Relaxed structures: Ibam SiS2(110) on C2/m AlNbO4(001)

3 cells of SiS2(110) on 4 of AlNbO4(001), with [1-11] along [1-10]; the film is strained by +3.5% and −3.7% in the plane and +0.3% along its normal. The learned potential PET-MAD placed the film on the substrate, for up to three pairs of terminations. DFT then relaxed up to 6 Å on each side of the interface, with the rest of the substrate held and the rest of the film rigid, and the same atoms of each slab alone.

The interface (24 Al, 24 Nb, 96 O, 48 S and 24 Si atoms), relaxed in r2SCAN+rVV10:
216
Lattice="1.8774 6.0536 0 -13.142 6.0536 0 0 0 50.4" pbc="T T F"
O -1.879 2.042 6.663
O -11.266 8.096 6.663
O -7.511 8.096 6.663
O -3.756 8.096 6.663
O -7.51 4.274 6.796
O -3.755 4.274 6.796
O 0 4.274 6.796
O -9.387 10.327 6.796
O -9.387 5.829 6.919
O -5.632 5.829 6.919
O -1.877 5.829 6.919
O -11.264 11.882 6.919
Al -5.632 3.841 7.044
Al -1.877 3.84 7.044
Al -11.264 9.894 7.044
Al -7.509 9.894 7.044
Nb -11.265 6.357 7.31
Nb -7.51 6.357 7.31
Nb -3.755 6.357 7.31
Nb -0.001 6.357 7.31
O -5.633 3.739 8.833
O -1.879 3.739 8.833
O -11.266 9.792 8.833
O -7.511 9.792 8.833
O -11.266 6.489 9.099
O -7.511 6.489 9.099
O -3.756 6.489 9.099
O -0.001 6.489 9.099
Nb -5.635 3.883 10.616
Nb -1.88 3.883 10.616
Nb -11.267 9.937 10.616
Nb -7.513 9.936 10.616
O -7.511 4.408 10.815
O -3.756 4.408 10.815
O -0.002 4.408 10.815
O -9.389 10.462 10.815
Al -11.265 6.345 10.949
Al -7.51 6.345 10.949
Al -3.755 6.345 10.949
Al 0 6.345 10.949
O -1.879 2.115 11.204
O -9.386 6.001 11.172
O -5.632 6.001 11.172
O -1.877 6.001 11.172
O -11.266 8.168 11.204
O -7.511 8.168 11.204
O -3.756 8.168 11.204
O -11.264 12.054 11.172
O -5.632 4.049 12.899
O -1.877 4.049 12.899
O -11.265 6.226 12.93
O -7.51 6.226 12.93
O -3.755 6.226 12.93
O 0 6.226 12.93
O -11.265 10.102 12.899
O -7.51 10.102 12.899
Al -9.387 5.876 13.14
Al -5.632 5.876 13.14
Al -1.877 5.876 13.14
Al -11.265 11.929 13.14
O -3.755 1.758 13.309
O 0 1.757 13.309
O -9.387 7.811 13.309
O -5.632 7.811 13.309
Nb -1.877 2.283 13.515
Nb -11.265 8.337 13.515
Nb -7.51 8.337 13.515
Nb -3.755 8.337 13.515
O -9.387 5.721 14.967
O -5.632 5.721 14.967
O -1.877 5.721 14.967
O -11.265 11.775 14.967
O -1.877 2.424 15.302
O -11.265 8.478 15.302
O -7.51 8.478 15.302
O -3.755 8.478 15.302
Nb -9.387 5.863 16.754
Nb -5.632 5.863 16.754
Nb -1.877 5.863 16.754
Nb -11.265 11.916 16.754
O -11.265 6.388 16.961
O -7.51 6.388 16.961
O -3.755 6.388 16.961
O 0 6.388 16.961
Al -1.877 2.27 17.129
Al -11.265 8.323 17.129
Al -7.51 8.323 17.129
Al -3.755 8.323 17.129
O -3.755 1.919 17.339
O 0 1.919 17.339
O -9.387 7.973 17.339
O -5.632 7.973 17.339
O -5.632 4.097 17.37
O -1.877 4.097 17.37
O -11.265 10.15 17.37
O -7.51 10.15 17.37
O -1.876 2.149 19.1
O -9.387 6.035 19.055
O -5.633 6.035 19.058
O -1.877 6.032 19.062
O -11.265 8.201 19.097
O -7.51 8.2 19.099
O -3.755 8.2 19.101
O -11.265 12.087 19.057
Al -3.753 1.802 19.323
Al 0 1.803 19.321
Al -9.387 7.856 19.324
Al -5.632 7.854 19.334
O -9.388 9.788 19.447
O -7.51 3.733 19.458
O -3.752 3.737 19.455
O 0 3.737 19.456
Nb -7.51 10.314 19.645
Nb -5.631 4.26 19.65
Nb -1.877 4.262 19.665
Nb -11.264 10.314 19.651
O 0.006 1.663 21.165
O -9.388 7.722 21.172
O -5.639 7.714 21.183
O -1.873 7.717 21.166
O -9.399 4.401 21.425
O -5.628 4.399 21.43
O -1.875 4.398 21.449
O -11.258 10.446 21.433
Nb -3.753 1.802 22.953
Nb 0.001 1.795 22.952
Nb -9.382 7.849 22.96
Nb -5.634 7.84 22.975
Al -5.636 4.299 23.226
Al -11.258 10.354 23.229
Al -7.501 10.354 23.215
O -1.874 2.323 23.343
Al -1.882 4.301 23.259
O -7.511 8.385 23.349
O -3.756 8.377 23.336
O -11.259 8.362 23.36
O -7.512 3.89 23.452
O -3.763 3.874 23.469
O 0.017 3.869 23.468
O -9.387 9.935 23.473
O -0.01 0.053 23.594
O -9.361 6.101 23.59
O -5.63 6.094 23.598
O -1.887 6.117 23.602
S -11.103 6.262 26.113
S -5.391 8.327 26.142
S -1.619 4.316 26.153
S -1.253 0.911 27.171
S -4.991 4.931 27.183
S -8.746 8.963 27.164
Si -1.044 2.962 27.693
Si -10.463 4.982 27.675
Si -2.923 5.002 27.684
Si -12.324 6.988 27.684
Si -4.814 6.992 27.693
Si -6.684 9.036 27.68
S -8.38 5.055 28.132
S -12.109 9.063 28.146
S -2.737 7.072 28.152
S -2.3 3.698 29.254
S -11.71 5.686 29.26
S -6.069 7.729 29.253
S -5.62 4.41 30.883
S 0.013 6.428 30.883
S -9.376 8.444 30.883
S 0.466 3.07 32.023
S -8.921 5.088 32.023
S -3.289 7.106 32.023
Si -4.975 3.13 32.461
Si 0.657 5.148 32.461
Si -6.842 5.158 32.464
Si -8.73 7.166 32.461
Si -1.209 7.176 32.464
Si -10.597 9.194 32.464
S -2.896 3.199 32.907
S -6.651 7.234 32.907
S -10.405 11.27 32.907
S -6.193 3.878 34.039
S -0.561 5.895 34.039
S -9.948 7.913 34.039
S 0.055 2.444 35.707
S -9.332 4.462 35.707
S -3.7 6.48 35.707
S -3.238 3.125 36.846
S -6.993 7.16 36.846
S -10.748 11.196 36.846
Si -1.159 3.195 37.287
Si -10.546 5.213 37.287
Si -3.047 5.202 37.284
Si -12.434 7.22 37.284
Si -4.914 7.23 37.287
Si -6.802 9.238 37.284
S -6.6 3.253 37.73
S -0.968 5.271 37.73
S -10.355 7.289 37.73
S -0.51 1.914 38.862
S -4.265 5.95 38.862
S -8.02 9.986 38.862
S -3.87 2.605 40.54
S -7.625 6.64 40.54
S -11.38 10.676 40.54
S -7.153 3.305 41.749
S -1.521 5.323 41.749
S -10.908 7.341 41.749
Si -5.057 3.386 42.124
Si -6.951 5.391 42.13
Si 0.575 5.404 42.124
Si -8.812 7.422 42.124
Si -1.319 7.409 42.13
Si -10.706 9.427 42.13
S -1.108 1.432 42.538
S -4.862 5.467 42.538
S -8.617 9.503 42.538
S -4.382 2.14 43.716
S 1.25 4.158 43.716
S -8.137 6.176 43.716

The strained slab of Ibam SiS2(110) alone (48 S and 24 Si atoms), relaxed in r2SCAN+rVV10:
72
Lattice="1.8774 6.0536 0 -13.142 6.0536 0 0 0 30.72" pbc="T T F"
S -1.758 4.188 6.53
S -11.145 6.205 6.53
S -5.513 8.223 6.529
S -1.277 0.857 7.7
S -5.032 4.893 7.701
S -8.787 8.929 7.7
Si -1.086 2.94 8.118
Si -10.472 4.957 8.118
Si -2.945 4.968 8.115
Si -12.332 6.986 8.114
Si -4.841 6.976 8.117
Si -6.7 9.003 8.114
S -8.379 5.037 8.508
S -2.747 7.056 8.508
S -12.135 9.074 8.508
S -2.278 3.714 9.707
S -11.666 5.732 9.706
S -6.033 7.75 9.706
S -5.625 4.411 11.368
S 0.007 6.429 11.368
S -9.38 8.447 11.368
S 0.46 3.07 12.508
S -8.927 5.088 12.508
S -3.295 7.106 12.508
Si -4.981 3.13 12.945
Si 0.652 5.148 12.945
Si -6.847 5.158 12.948
Si -8.736 7.166 12.945
Si -1.215 7.176 12.948
Si -10.602 9.194 12.948
S -2.901 3.198 13.391
S -6.656 7.234 13.391
S -10.411 11.27 13.391
S -6.199 3.877 14.524
S -0.566 5.895 14.524
S -9.954 7.913 14.524
S 0.049 2.444 16.191
S -9.338 4.462 16.191
S -3.706 6.479 16.191
S -3.244 3.124 17.33
S -6.999 7.16 17.33
S -10.754 11.196 17.33
Si -1.165 3.195 17.771
Si -10.552 5.213 17.771
Si -3.053 5.202 17.768
Si -12.44 7.22 17.768
Si -4.919 7.23 17.771
Si -6.808 9.238 17.768
S -6.606 3.253 18.214
S -0.973 5.271 18.214
S -10.361 7.288 18.214
S -0.516 1.914 19.346
S -4.271 5.95 19.346
S -8.026 9.985 19.346
S -3.876 2.605 21.024
S -7.63 6.64 21.024
S -11.385 10.676 21.024
S -7.159 3.305 22.233
S -1.527 5.323 22.233
S -10.914 7.34 22.233
Si -5.063 3.386 22.608
Si -6.957 5.391 22.614
Si 0.569 5.404 22.608
Si -8.818 7.422 22.608
Si -1.324 7.409 22.614
Si -10.712 9.427 22.614
S -1.113 1.432 23.022
S -4.868 5.467 23.022
S -8.623 9.503 23.022
S -4.388 2.14 24.2
S 1.244 4.158 24.2
S -8.143 6.176 24.2
